Relaxed structures: amorphous Ge43S57

A learned potential made each cell by melting and quenching, and DFT then relaxed it at 0 K.

A cell of the glass, with its volume free (Ge43S57), relaxed in r2SCAN+rVV10:
100
Lattice="13.5822 0 0 0 13.5822 0 0 0 13.5822" pbc="T T T"
Ge 11.387 5.506 0.092
S 3.764 4.073 0.22
S 9.535 8.692 0.262
Ge 4.508 2.01 0.645
Ge 6.947 2.621 0.654
S 13.406 4.531 0.748
Ge 9.317 1.961 0.878
S 12.139 11.102 1.188
S 1.416 13.44 1.198
S 5.001 11.832 1.321
S 3.81 8.669 1.492
S 6.927 4.636 1.651
Ge 10.386 12.349 1.742
Ge 2.867 1.175 2.312
S 0.273 7.786 2.347
S 10.464 5.962 2.444
Ge 9.228 9.217 2.426
S 7.431 7.933 2.734
S 8.609 11.331 2.665
Ge 4.074 10.448 2.789
S 1.575 2.733 3.202
S 11.371 0.03 3.285
Ge 9.806 1.603 3.256
Ge 3.171 4.501 3.378
Ge 11.984 7.294 3.405
S 2.011 10.749 3.552
Ge 1.462 6.621 3.939
S 3.971 0.141 3.996
S 10.793 9.059 4.05
S 7.829 0.966 4.065
Ge 9.209 4.931 4.295
S 4.702 7.073 4.266
S 10.895 3.16 4.444
S 5.497 10.478 4.578
Ge 6.545 8.311 4.778
Ge 2.341 12.488 4.94
S 12.964 6.009 4.982
S 0.435 13.467 5.295
S 3.71 3.928 5.644
Ge 2.076 8.399 5.634
Ge 1.737 1.7 6.133
S 0.301 9.709 6.12
Ge 8.543 0.675 6.213
Ge 4.224 5.97 6.183
Ge 3.971 9.931 6.301
S 9.894 5.901 6.494
S 13.525 3.197 6.556
Ge 11.512 2.267 6.719
S 7.848 2.914 6.889
S 3.225 11.936 6.917
Ge 10.859 13.336 6.852
S 6.286 6.023 7.117
S 7.053 12.783 7.056
Ge 12.229 6.073 7.283
S 2.497 6.855 7.3
Ge 7.243 8.291 7.366
Ge 9.831 3.874 7.65
Ge 12.59 8.609 7.578
S 11.022 10.263 7.714
S 5.284 9.411 8.003
S 1.9 1.083 8.62
S 4.897 1.898 8.617
S 9.998 0.023 9.071
Ge 6.875 2.772 9.09
Ge 8.04 12.532 9.062
Ge 13.539 13.517 9.1
Ge 0.922 3.217 9.172
Ge 6.033 5.14 9.294
S 0.282 8.798 9.468
S 8.067 10.325 9.59
S 12.459 2.01 9.745
S 9.605 4.437 9.754
Ge 10.239 9.916 9.759
Ge 4.736 13.529 9.807
S 3.916 5.028 9.935
S 10.415 7.757 10.313
S 7.113 6.792 10.391
Ge 3.202 7.214 10.478
Ge 8.767 2.434 10.791
S 6.894 13.338 10.765
S 12.76 5.427 10.872
Ge 12.594 7.665 10.867
S 11.082 11.202 11.386
S 0.49 13.141 11.562
S 1.556 2.962 11.67
Ge 5.408 7.357 11.76
S 6.705 3.41 12.089
Ge 13.105 1.759 12.165
S 2.788 10.828 12.197
S 4.147 0.652 12.382
Ge 0.805 4.963 12.403
S 6.258 9.346 12.481
S 2.185 6.654 12.579
Ge 2.349 12.96 12.805
S 13.05 8.434 12.898
S 10.227 3.45 13.132
Ge 11.333 9.83 13.137
Ge 5.716 5.202 13.343
Ge 4.481 10.161 13.493
S 9.662 13.516 13.556

A cell of the glass, with its volume free (Ge43S57), relaxed in r2SCAN+rVV10:
100
Lattice="13.6533 0 0 0 13.6533 0 0 0 13.6533" pbc="T T T"
S 7.017 11.795 0.07
S 5.251 8.368 0.251
S 11.474 12.289 0.274
Ge 2.462 13.005 0.307
S 0.529 5.075 0.434
Ge 1 2.903 0.475
S 8.96 1.316 0.592
Ge 6.979 0.422 0.707
Ge 4.542 3.005 0.794
S 10.679 5.636 0.834
S 8.952 8.896 0.946
S 12.642 2.096 0.974
S 1.456 9.06 1.12
Ge 12.691 13.564 1.579
Ge 6.965 8.32 1.732
S 3.742 11.272 1.847
S 2.658 2.475 1.925
Ge 7.637 4.667 2.05
Ge 5.93 11.583 2.039
Ge 9.925 12.044 2.039
Ge 3.672 8.922 2.191
S 1.058 12.981 2.234
S 5.854 3.325 2.536
S 11.894 8.235 2.629
S 6.407 13.598 2.823
Ge 0.397 8.108 2.913
S 6.905 6.577 3.067
S 9.316 3.815 3.319
S 6.533 9.862 3.309
Ge 11.27 10.34 3.419
S 11.408 13.535 3.435
S 1.265 6.101 3.52
Ge 12.973 11.94 4.539
S 1.241 9.26 4.673
S 9.486 9.943 4.862
S 3.495 13.604 4.908
S 3.219 3.714 5.133
Ge 1.971 7.222 5.302
S 0.102 1.589 5.373
Ge 8.599 3.533 5.383
S 4.18 7.091 5.512
Ge 2.282 1.717 5.565
S 6.811 4.84 5.669
S 8.131 1.353 5.79
S 6.446 11.927 5.877
S 11.675 12.216 6.548
S 10.295 4.192 6.669
Ge 4.885 13.384 6.678
Ge 10.429 10.364 6.776
S 0.972 6.59 7.218
S 6.793 8.556 7.163
S 3.2 10.097 7.197
Ge 6.506 1.495 7.336
Ge 4.592 8.332 7.337
S 11.654 8.589 7.334
Ge 3.612 3.876 7.377
Ge -0.001 2.772 7.475
Ge 6.057 3.861 7.502
Ge 7.012 10.713 7.67
S 2.516 1.904 7.812
Ge 0.061 12.604 7.855
Ge 3.95 11.872 8.389
Ge 2.611 5.756 8.547
Ge 0.099 9.141 8.481
S 9.062 10.896 8.5
Ge 9.603 3.253 8.628
Ge 9.555 0.578 8.748
S 12.73 0.97 8.691
S 7.515 4.489 9.129
S 4.313 7.078 9.165
S 7.184 0.922 9.442
Ge 10.623 7.379 9.394
S 5.797 11.274 9.463
S 12.957 7.232 9.806
S 12.976 11.222 9.76
S 10.97 4.519 9.896
S 2.628 12.798 9.931
S 4.341 2.854 9.962
S 1.598 5.178 10.469
S 10.124 0.066 10.917
Ge 6.729 2.944 10.9
S 2.227 9.215 10.854
Ge 1.319 11.22 10.893
Ge 12.375 0.652 11.132
S 7.422 9.408 11.196
Ge 3.06 3.758 11.443
S 10.77 8.725 11.635
Ge 11.509 3.067 11.665
S 1.695 2.112 12.144
Ge 12.723 7.433 12.083
Ge 9.11 2.538 12.232
S 7.842 6.211 12.206
Ge 5.52 10.194 12.26
Ge 8.726 8.199 12.506
Ge 1.619 7.744 12.664
Ge 12.199 5.122 12.91
S 0.782 11.799 12.911
S 5.31 1.297 13.145
S 4.196 4.769 13.12
Ge 8.873 4.68 13.54

A cell of the glass, with its volume free (Ge43S57), relaxed in r2SCAN+rVV10:
100
Lattice="13.4707 0 0 0 13.4707 0 0 0 13.4707" pbc="T T T"
Ge 0.577 6.652 0.074
S 9.974 8.287 0.3
S 10.374 0.624 0.741
Ge 4.837 3.931 0.891
S 2.056 11.779 0.884
Ge 9.773 5.291 1.046
S 12.203 10.626 0.966
Ge 13.388 12.592 0.95
S 7.289 5.697 1.144
S 5.034 9.786 1.056
Ge 0.487 3.138 1.271
S 8.009 11.483 1.274
Ge 5.129 0.798 1.388
S 3.229 1.952 1.39
S 2.927 7.214 1.446
S 12.771 5.175 1.488
S 6.579 2.397 1.696
Ge 12.325 1.213 1.948
Ge 1.773 8.44 2.949
Ge 13.112 9.687 2.912
Ge 2.85 11.851 2.97
S 4.953 12.791 3.123
Ge 6.671 10.616 3.228
S 9.656 4.825 3.332
S 11.585 8.16 3.29
Ge 7.709 5.896 3.399
S 8.114 8.152 3.436
S 1.212 3.356 3.634
S 4.102 4.615 3.697
Ge 3.413 2.375 3.868
Ge 12.643 6.197 3.907
S 3.198 9.91 4.003
S 1.405 12.997 4.163
Ge 11.846 0.912 4.394
S 1.312 6.982 4.537
S 11.594 12.146 4.597
Ge 5.942 4.798 4.876
S 8.043 12.188 4.897
Ge 0.23 11.085 4.983
S 10.027 1.782 5.228
Ge 0.131 2.395 5.383
S 6.863 2.888 5.628
Ge 8.275 8.587 5.664
S 6.179 9.397 5.95
S 12.412 4.142 6.19
S 10.077 9.601 6.355
Ge 9.977 11.972 6.447
S 5.009 6.038 6.474
Ge 6.729 11.481 6.563
S 4.91 12.72 6.581
S 8.585 6.594 6.657
S 1.816 2.162 6.843
Ge 10.611 2.819 7.318
Ge 0.657 5.513 7.361
Ge 1.009 11.648 7.467
S 2.426 9.803 7.625
Ge 6.72 6.294 7.844
Ge 6.713 2.771 7.872
S 12.191 6.979 7.912
S 12.086 1.108 8.211
S 8.337 1.246 8.206
S 12.514 10.851 8.465
S 7.855 11.223 8.465
Ge 0.49 2.152 8.68
Ge 4.655 13.348 8.737
S 4.794 2.134 8.77
S 7.298 4.547 9.089
S 6.32 8.085 9.112
Ge 12.558 8.793 9.275
S 3.476 5.684 9.418
Ge 2.33 12.806 9.394
S 0.274 4.286 9.452
Ge 11.445 5.091 9.459
Ge 2.544 9.469 9.791
Ge 4.315 7.687 9.992
Ge 6.629 12.354 9.992
S 1.746 1.352 10.328
S 10.542 9.097 10.273
Ge 8.283 0.658 10.437
S 0.778 8.362 10.674
S 10.134 12.897 10.697
S 2.917 11.285 11.031
S 6.783 10.514 11.377
S 8.359 6.33 11.539
Ge 3.603 5.133 11.599
S 11.992 6.056 11.579
Ge 10.267 7.414 11.697
S 7.952 2.261 11.903
S 11.574 2.752 11.855
S 4.974 3.502 11.982
Ge 11.404 0.571 12.105
S 4.701 7.131 12.199
S 13.257 12.88 12.175
S 1.704 4.786 12.652
S 5.228 13.203 12.892
Ge 7.503 7.742 13.232
Ge 10.021 10.667 13.25
Ge 9.711 2.855 13.257
Ge 3.238 8.866 13.257
Ge 6.219 11.268 13.379

A cell of the glass, with its volume free (Ge43S57), relaxed in r2SCAN+rVV10:
100
Lattice="13.5032 0 0 0 13.5032 0 0 0 13.5032" pbc="T T T"
S 4.269 5.914 0.019
Ge 0.574 0.636 0.186
S 1.653 8.955 0.309
Ge 4.413 3.651 0.403
S 8.115 11.893 0.419
S 5.669 0.704 0.507
S 3.599 11.695 0.458
S 6.479 8.826 0.834
Ge 12.023 1.925 0.9
Ge 7.539 3.166 1.017
Ge 8.484 9.801 1.04
S 13.037 6.495 1.158
S 8.024 5.438 1.291
Ge 13.027 8.807 1.403
S 11.653 12.025 1.494
Ge 4.554 13.033 2.076
S 1.471 3.522 2.239
S 5.42 3.454 2.389
Ge 2.744 9.215 2.406
Ge 0.886 5.62 2.63
Ge 6.133 5.821 2.75
S 1.093 12.892 2.935
S 11.479 2.023 3.021
S 9.232 9.882 3.136
S 5.823 11.485 3.086
S 2.739 6.831 3.189
Ge 10.908 4.31 3.254
Ge 10.279 11.882 3.259
S 8.906 0.084 3.562
Ge 2.906 0.59 3.65
Ge 8.328 4.824 3.662
S 0.602 9.326 3.69
S 9.504 6.853 3.963
Ge 2.614 3.084 4.316
S 13.15 5.749 4.478
Ge 7.125 12.571 4.606
S 6.226 1.197 4.784
Ge 0.618 11.605 4.811
S 6.452 8.501 4.917
S 11.688 11.743 5.019
Ge 1.563 7.584 5.239
S 0.727 2.223 5.624
Ge 11.693 9.21 5.608
S 3.271 12.996 5.617
S 10.829 3.808 5.686
Ge 8.428 7.73 5.659
S 3.291 9.364 5.774
S 4.238 5.827 6.297
Ge 13.228 4.289 6.375
Ge 4.894 7.948 6.416
Ge 4.852 0.794 6.463
S 9.437 9.552 6.46
Ge 10.129 1.28 6.627
Ge 7.474 11.134 6.845
S 8.146 6.125 7.22
S 11.781 6.914 7.22
Ge 10.235 5.324 7.324
S 3.984 2.646 7.412
S 8.148 2.281 7.585
S 13.016 9.891 7.608
Ge 5.574 4.543 7.757
Ge 1.509 2.428 7.926
S 9.149 12.471 7.905
Ge 1.949 10.059 7.965
S 5.638 12.982 8.103
S 1.535 0.114 8.314
S 11.67 1.983 8.381
S 5.72 8.566 8.395
Ge 7.627 0.425 8.665
S 2.044 7.889 8.954
Ge 10.774 3.849 9.219
Ge 12.382 8.103 9.257
S 10.079 8.479 9.618
Ge 4.103 7.728 9.668
S 4.289 5.445 9.933
S 12.62 4.921 9.998
Ge 1.645 0.091 10.494
Ge 9.844 1.263 10.822
S 9.304 3.565 10.812
S 7.55 0.521 10.856
S 7.49 10.271 10.988
S 1.653 11.472 11.063
S 3.412 1.231 11.329
Ge 9.663 9.738 11.333
S 7.394 6.686 11.409
S 10.904 11.618 11.424
S 13.269 1.181 11.451
S 4.318 8.757 11.644
Ge 13.166 3.577 11.656
Ge 5.604 5.472 11.808
S 1.705 4.267 12.041
Ge 6.507 8.629 12.092
Ge 4.909 12.863 12.209
S 6.114 3.347 12.314
Ge 2.382 2.437 13.179
S 10.002 1.14 13.344
S 9.923 8.641 13.28
S 11.785 3.901 13.368
Ge 1.248 11.394 13.445
Ge 10.174 12.422 13.381

A cell of the glass, with its volume free (Ge43S57), relaxed in r2SCAN+rVV10:
100
Lattice="13.5244 0 0 0 13.5244 0 0 0 13.5244" pbc="T T T"
Ge 11.733 12.027 0.179
Ge 8.607 5.234 0.346
S 0.541 9.191 0.341
S 9.107 7.636 0.447
Ge 10.772 3.912 0.858
S 5.594 6.872 0.872
S 0.36 12.684 1.048
Ge 7.067 8.576 1.273
Ge 11.134 8.426 1.456
S 10.507 10.785 1.481
Ge 10.449 1.591 1.765
S 5.928 12.124 1.874
S 1.422 2.276 2.143
S 5.092 2.534 2.084
S 3.599 9.184 2.101
S 12.299 4.926 2.153
S 8.289 1.366 2.262
S 2.907 5.527 2.264
Ge 1.376 9.371 2.394
Ge 3.204 3.382 2.887
Ge 4.429 11.119 3.06
Ge 0.923 11.684 3.106
Ge 7.526 10.906 3.173
Ge 13.327 3.314 3.328
S 0.316 7.761 3.467
S 2.882 12.618 3.579
Ge 11.781 1.376 3.84
Ge 4.942 7.816 3.909
Ge 10.342 8.548 4.009
Ge 1.88 6.217 4.102
Ge 8.225 13.468 4.107
S 8.242 7.64 4.246
Ge 5.597 2.401 4.275
S 7.135 4.002 4.572
S 5.607 10.186 4.706
Ge 12.987 12.9 4.671
S 0.676 4.549 5.041
S 9.869 10.561 5.001
S 6.206 0.483 5.111
S 3.613 3.064 5.066
Ge 9.882 1.377 5.438
S 10.381 5.188 5.412
S 3.246 7.25 5.486
Ge 11.312 7.185 5.879
S 0.899 0.437 6.017
S 1.342 10.236 6.192
Ge 11.428 11.681 6.174
Ge 8.175 6.653 6.271
Ge 7.138 4.435 6.758
Ge 10.601 3.325 6.913
S 13.255 7.081 6.963
S 10.604 13.501 7.14
Ge 1.747 12.227 7.154
S 3.955 12.293 7.193
S 6.483 8.036 7.427
S 8.124 11.354 7.531
S 9.768 7.623 7.618
Ge 0.075 9.156 7.726
S 5.322 4.888 7.923
S 8.513 3.282 8.044
S 11.802 10.422 8.056
Ge 8.196 9.264 8.19
Ge 13.218 3.801 8.278
S 2.824 1.934 8.599
S 6.273 0.669 8.853
Ge 4.109 0.108 8.959
S 11.345 4.932 9.11
Ge 6.798 6.289 9.207
S 1.038 12.284 9.257
Ge 7.201 12.228 9.42
S 12.678 1.863 9.511
S 1.338 8.767 9.538
Ge 1.106 0.977 9.716
S 5.521 10.798 9.865
S 0.93 4.853 10.282
S 8.628 8.956 10.347
S 5.246 7.444 10.629
Ge 3.335 5.369 10.801
S 8.791 12.723 10.821
Ge 9.525 2.933 10.923
Ge 0.727 7.003 10.861
Ge 6.542 9.24 11.127
Ge 5.673 2.581 11.272
Ge 11.46 5.324 11.273
Ge 3.524 13.178 11.369
S 9.215 5.313 11.539
S 12.212 7.366 11.729
S 12.644 11.439 11.728
S 1.754 0.943 11.861
S 2.394 6.962 12.276
S 3.09 11.135 12.286
S 11.879 3.417 12.41
S 7.806 2.405 12.534
S 5.192 0.571 12.557
Ge 6.137 5.681 12.556
S 4.305 4.122 12.692
Ge 0.988 11.162 12.933
Ge 7.75 13.447 12.865
S 6.565 10.121 13.102
S 10.748 0.448 13.31

A cell of the glass, with its volume free (Ge43S57), relaxed in r2SCAN+rVV10:
100
Lattice="13.4721 0 0 0 13.4721 0 0 0 13.4721" pbc="T T T"
S 0.487 11.713 0.313
Ge 5.601 0.513 0.639
S 1.894 1.333 0.702
S 3.153 4.257 0.778
S 6.894 4.124 0.894
Ge 5.292 7.15 0.857
S 7.391 12.688 0.893
S 12.865 4.016 1.082
Ge 3.415 9.876 1.133
Ge 11.864 2.032 1.642
Ge 0.876 13.236 1.909
Ge 4.958 4.794 2.008
S 5.49 9.109 2.03
Ge 1.386 5.101 2.118
S 9.741 2.249 2.266
S 9.579 5.594 2.275
S 9.755 9.1 2.264
S 5.294 1.387 2.686
S 12.745 0.627 3.152
S 2.447 12.294 3.223
Ge 10.272 7.284 3.464
S 9.626 12.613 3.525
S 12.515 7.003 3.658
S 12.645 10.764 3.734
Ge 3.506 0.684 3.816
Ge 9.842 3.911 3.763
Ge 10.413 10.574 3.814
S 2.164 2.455 3.909
S 2.1 8.768 3.862
S 6.421 11.647 4.226
Ge 4.213 5.811 4.378
S 6.232 6.975 4.39
Ge 13.407 8.824 4.526
S 7.922 3.661 4.885
S 11.64 3.86 4.976
Ge 8.363 12.035 5.296
Ge 7.647 5.782 5.543
S 9.557 6.997 5.578
S 4.701 3.798 5.704
S 9.372 10.101 5.728
Ge 2.995 9.579 5.777
Ge 4.863 11.278 5.775
S 4.172 0.1 5.928
Ge 2.439 3.008 6.086
S 1.327 4.916 6.111
S 11.898 13.232 6.362
S 13.201 8.823 6.751
S 3.755 7.827 6.897
Ge 10.851 4.868 7.036
S 8.385 13.456 7.031
Ge 1.177 10.58 7.083
Ge 2.474 0.852 7.529
Ge 0.3 12.873 7.572
S 7.12 5.74 7.729
S 5.937 10.95 7.65
Ge 5.491 4.224 7.825
Ge 13.371 4.833 7.903
Ge 10.377 12.842 7.906
S 9.98 2.849 7.962
S 6.056 2.238 8.539
S 10.586 10.707 8.587
S 0.242 2.709 8.732
S 3.667 4.906 8.922
S 2.204 10.24 9.122
Ge 3.183 7.99 9.17
Ge 11.559 2.456 9.351
Ge 0.924 6.64 9.458
Ge 3.961 1.83 9.557
Ge 4.674 10.605 9.566
S 12.286 7.573 9.817
S 8.756 8.229 9.759
S 11.071 0.255 9.927
Ge 13.132 12.18 9.997
S 4.82 13.104 10.294
Ge 9.451 10.237 10.467
S 1.102 0.445 10.721
S 8.054 4.884 10.866
S 11.518 3.879 11.071
S 7.756 11.532 11.056
Ge 4.121 5.234 11.263
S 1.527 5.412 11.415
Ge 8.457 6.917 11.556
S 8.09 1.786 11.705
S 4.441 2.845 11.751
Ge 11.806 8.155 11.887
S 10.881 10.195 12.17
Ge 13.395 2.795 12.4
S 6.507 7.779 12.365
Ge 4.196 12.78 12.434
Ge 9.479 3.818 12.464
Ge 1.795 13.137 12.638
Ge 8.956 13.141 12.591
S 4.755 10.63 12.653
S 10.278 6.798 12.88
Ge 6.32 2.507 12.958
S 11.832 1.12 13.133
S 0.056 8.45 13.231
S 3.301 7.817 13.258
Ge 1.331 6.565 13.452
Ge 7.026 10.236 13.467
